Relaxed crystal structures

TiAl (Pm-3m), relaxed in r2SCAN:
{"group": "Pm-3m", "cell": {"a": 3.172}, "sites": [["Ti", "1a", 0, 0, 0], ["Al", "1b", 0.5, 0.5, 0.5]]}

CoGa (Pm-3m), relaxed in OFR2:
{"group": "Pm-3m", "cell": {"a": 2.844}, "sites": [["Co", "1a", 0, 0, 0], ["Ga", "1b", 0.5, 0.5, 0.5]]}
